Relaxed point defects in Zn2GeO4 (R-3)

Each is one defect in a periodic cell, named by the atoms that it adds and removes. Nearby atoms may have rearranged, and its site needn't be the most stable one. Unless it was free, the lattice is the bulk crystal's, which may come from another functional.

One interstitial H atom (Ge12HO48Zn24, charge +1), loosely relaxed in r2SCAN:
85
Lattice="7.1246 4.1134 -6.3434 -7.1246 4.1134 -6.3434 0 8.2268 6.3434" pbc="T T T"
O -2.233 6.849 -10.293
O 2.291 6.995 -10.275
O -0.075 10.878 -10.29
Zn -1.711 5.88 -8.703
Zn 2.91 7.92 -8.7
Zn -1.192 10.906 -8.696
Zn -2.862 8.534 -7.155
Zn 1.187 5.573 -7.132
Zn 1.708 10.587 -7.123
O -2.173 6.708 -6.993
O 2.346 7.159 -7.006
O -0.232 10.815 -7.007
O 4.668 8.192 -5.561
O -2.342 9.493 -5.558
O 2.293 9.645 -5.551
O -2.286 12.292 -5.563
Zn -4.241 3.767 -5.537
O -2.359 4.187 -5.545
O -5.054 5.568 -5.466
O 0.074 5.588 -5.545
Ge -1.684 5.813 -5.541
Zn 5.931 6.728 -5.541
Ge 2.914 7.981 -5.544
Ge -1.229 10.883 -5.544
Zn -1.666 14.129 -5.532
O 4.729 5.188 -5.422
H -4.781 8.177 -5.363
O 0.271 13.853 -5.426
O -4.765 8.115 -4.296
O -2.12 6.693 -4.067
O 2.344 7.18 -4.077
O -0.266 10.767 -4.072
Zn 1.189 5.607 -3.974
Ge -5.476 6.42 -3.996
Zn -2.742 8.52 -3.959
Zn 1.678 10.565 -3.966
O 2.312 12.397 -3.97
Ge 4.205 4.37 -3.95
Ge 1.234 13.795 -3.947
O -0.23 2.587 -3.832
O 2.456 4.143 -3.83
O 5.018 10.854 -3.826
O -4.714 11.227 -3.842
O 4.745 5.224 -2.49
O -4.909 5.683 -2.514
O 0.231 13.814 -2.487
Ge -1.233 2.66 -2.374
O -2.299 4.066 -2.388
Zn -1.666 5.889 -2.355
Zn 2.848 7.948 -2.368
O 4.746 8.317 -2.395
Ge 5.437 9.939 -2.369
Zn -1.162 10.862 -2.354
Ge -4.185 12.078 -2.375
O -2.441 12.308 -2.381
O -2.382 9.316 -2.27
O 2.126 9.764 -2.258
O 0.282 5.564 -2.241
O -0.254 2.599 -0.901
O -4.673 8.26 -0.929
O 5.049 10.83 -0.9
O -4.761 11.274 -0.916
Zn 1.666 2.286 -0.837
Ge 1.217 5.588 -0.756
O -2.217 6.871 -0.79
O 2.34 6.951 -0.79
Ge -2.926 8.496 -0.802
Zn -5.943 9.721 -0.783
Ge 1.689 10.629 -0.783
O -0.07 10.851 -0.771
Zn 4.271 12.623 -0.799
O 2.368 12.258 -0.73
O 2.294 4.161 -0.47
O 0.211 5.656 0.696
O -2.44 9.358 0.664
O 2.157 9.726 0.669
Zn -1.757 5.886 0.806
Zn 2.922 7.924 0.789
Zn -1.176 10.87 0.81
Zn 1.12 5.675 2.406
Zn -2.885 8.542 2.384
Zn 1.716 10.576 2.355
O 2.272 9.611 3.943
O 0.069 5.518 3.978
O -2.336 9.498 3.973

One interstitial H atom (Ge12HO48Zn24, charge -1), loosely relaxed in r2SCAN:
85
Lattice="7.1246 4.1134 -6.3434 -7.1246 4.1134 -6.3434 0 8.2268 6.3434" pbc="T T T"
O -2.311 6.826 -10.306
O 2.346 6.974 -10.303
O -0.1 10.879 -10.325
Zn -1.718 5.942 -8.686
Zn 2.959 7.946 -8.734
Zn -1.212 10.867 -8.732
Zn 1.208 5.6 -7.127
Zn -3.067 8.617 -7.133
Zn 1.704 10.581 -7.145
O -2.194 6.77 -6.993
O 2.451 7.138 -7.026
O -0.253 10.83 -7.018
O -2.358 4.203 -5.561
O 0.058 5.64 -5.568
Ge -1.711 5.854 -5.558
Zn 5.944 6.68 -5.587
Ge 3.011 8.002 -5.574
O 4.764 8.225 -5.603
O 2.254 9.609 -5.562
Ge -1.257 10.861 -5.553
Zn -4.269 3.856 -5.533
O -2.305 9.434 -5.547
O -2.336 12.256 -5.53
Zn -1.718 14.086 -5.528
O 4.706 5.162 -5.439
O -5.042 5.648 -5.439
O 0.246 13.927 -5.427
O -2.195 6.664 -4.066
O 2.52 7.144 -4.124
O -0.275 10.783 -4.082
O 2.395 4.159 -3.961
Ge 4.154 4.365 -3.965
Zn 1.2 5.702 -3.995
Ge -5.462 6.527 -3.968
Zn -2.881 8.497 -3.964
Zn 1.667 10.531 -3.968
O 2.247 12.385 -3.971
Ge 1.224 13.824 -3.959
O -4.8 8.164 -3.947
O -0.245 2.529 -3.842
O 4.905 10.783 -3.831
O -4.622 11.218 -3.787
O 4.745 5.173 -2.506
O -5.018 5.612 -2.514
O 0.24 13.908 -2.487
Ge -1.262 2.557 -2.388
O -2.221 4.046 -2.399
Zn -1.561 5.892 -2.369
O 0.357 6.234 -2.362
O 4.723 8.284 -2.364
Ge 5.403 9.909 -2.372
Zn -1.181 10.835 -2.366
Zn 2.792 7.847 -2.324
O -2.37 9.276 -2.26
O 2.092 9.703 -2.262
Ge -4.147 12.112 -2.349
O -2.396 12.339 -2.302
O -0.334 2.137 -0.944
O 4.993 10.801 -0.899
O -4.76 11.306 -0.896
Zn 1.62 2.341 -0.822
O 2.18 4.163 -0.793
H -0.23 4.577 -0.768
Ge 1.014 5.566 -0.781
O -2.339 6.78 -0.797
O 2.46 6.754 -0.791
O -4.692 8.272 -0.788
Ge -2.931 8.448 -0.803
Zn -5.951 9.747 -0.799
Ge 1.679 10.597 -0.793
O -0.079 10.834 -0.778
O 2.341 12.237 -0.786
Zn 4.257 12.612 -0.819
O -2.383 9.296 0.657
O 2.153 9.693 0.658
Zn -1.58 5.91 0.795
O 0.344 6.239 0.799
Zn 2.823 7.815 0.758
Zn -1.2 10.873 0.796
Zn -2.946 8.482 2.336
Zn 1.191 5.637 2.408
Zn 1.717 10.557 2.356
O -2.484 9.495 3.908
O 0.045 5.583 3.976
O 2.307 9.64 3.954

One interstitial H atom (Ge12HO48Zn24, atomic moments summing to 0.5 μB), relaxed in r2SCAN:
85
Lattice="7.1246 4.1134 -6.3434 -7.1246 4.1134 -6.3434 0 8.2268 6.3434" pbc="T T T"
O -2.253 6.851 -10.302
O 2.401 6.944 -10.303
H 0.121 8.255 -10.285
O -0.065 10.898 -10.301
Zn -1.69 5.894 -8.716
Zn 2.908 7.934 -8.718
Zn -1.169 10.905 -8.712
Zn 1.197 5.577 -7.14
Zn -2.89 8.554 -7.149
Zn 1.727 10.596 -7.143
O -2.12 6.744 -7.015
O 2.389 7.139 -7.014
O -0.224 10.836 -7.009
O -2.357 4.214 -5.573
O 0.085 5.589 -5.56
Ge -1.671 5.841 -5.557
Ge 2.933 7.982 -5.553
O 4.683 8.204 -5.555
O -2.326 9.496 -5.557
O 2.267 9.627 -5.56
Ge -1.228 10.89 -5.55
O -2.286 12.302 -5.56
Zn -4.26 3.84 -5.541
Zn 5.949 6.736 -5.538
Zn -1.659 14.133 -5.535
O 4.746 5.195 -5.439
O -5.008 5.646 -5.434
O 0.285 13.903 -5.435
O -2.088 6.714 -4.08
O 2.37 7.18 -4.083
O -0.259 10.811 -4.078
O 2.458 4.159 -3.954
Ge 4.208 4.385 -3.966
Zn 1.186 5.62 -3.976
Ge -5.433 6.526 -3.964
O -4.749 8.153 -3.953
Zn -2.848 8.517 -3.977
Zn 1.679 10.559 -3.976
O 2.312 12.389 -3.955
Ge 1.261 13.806 -3.966
O -0.223 2.622 -3.836
O 4.997 10.854 -3.835
O -4.726 11.248 -3.84
O 4.744 5.241 -2.509
O -4.967 5.635 -2.505
O 0.259 13.871 -2.507
Ge -1.225 2.665 -2.375
O -2.291 4.071 -2.385
Zn -1.666 5.903 -2.365
Zn 2.865 7.949 -2.371
O 4.766 8.328 -2.385
Ge 5.454 9.954 -2.379
Zn -1.176 10.85 -2.366
Ge -4.188 12.098 -2.381
O -2.436 12.325 -2.393
O 0.276 5.668 -2.262
O -2.359 9.296 -2.267
O 2.109 9.754 -2.264
O -0.255 2.59 -0.902
O 5.048 10.834 -0.904
O -4.745 11.294 -0.911
Zn 1.683 2.339 -0.805
O 2.31 4.173 -0.779
Ge 1.248 5.583 -0.79
O -2.247 6.848 -0.785
O 2.346 6.977 -0.786
O -4.66 8.278 -0.781
Ge -2.908 8.495 -0.793
Zn -5.933 9.739 -0.81
Ge 1.689 10.636 -0.794
O -0.067 10.886 -0.788
O 2.376 12.262 -0.786
Zn 4.277 12.629 -0.806
O 0.244 5.64 0.668
O -2.356 9.338 0.664
O 2.148 9.741 0.664
Zn -1.707 5.89 0.807
Zn 2.913 7.932 0.797
Zn -1.168 10.905 0.803
Zn 1.192 5.58 2.369
Zn -2.892 8.558 2.368
Zn 1.723 10.589 2.367
O 0.086 5.585 3.954
O -2.308 9.488 3.96
O 2.261 9.625 3.956
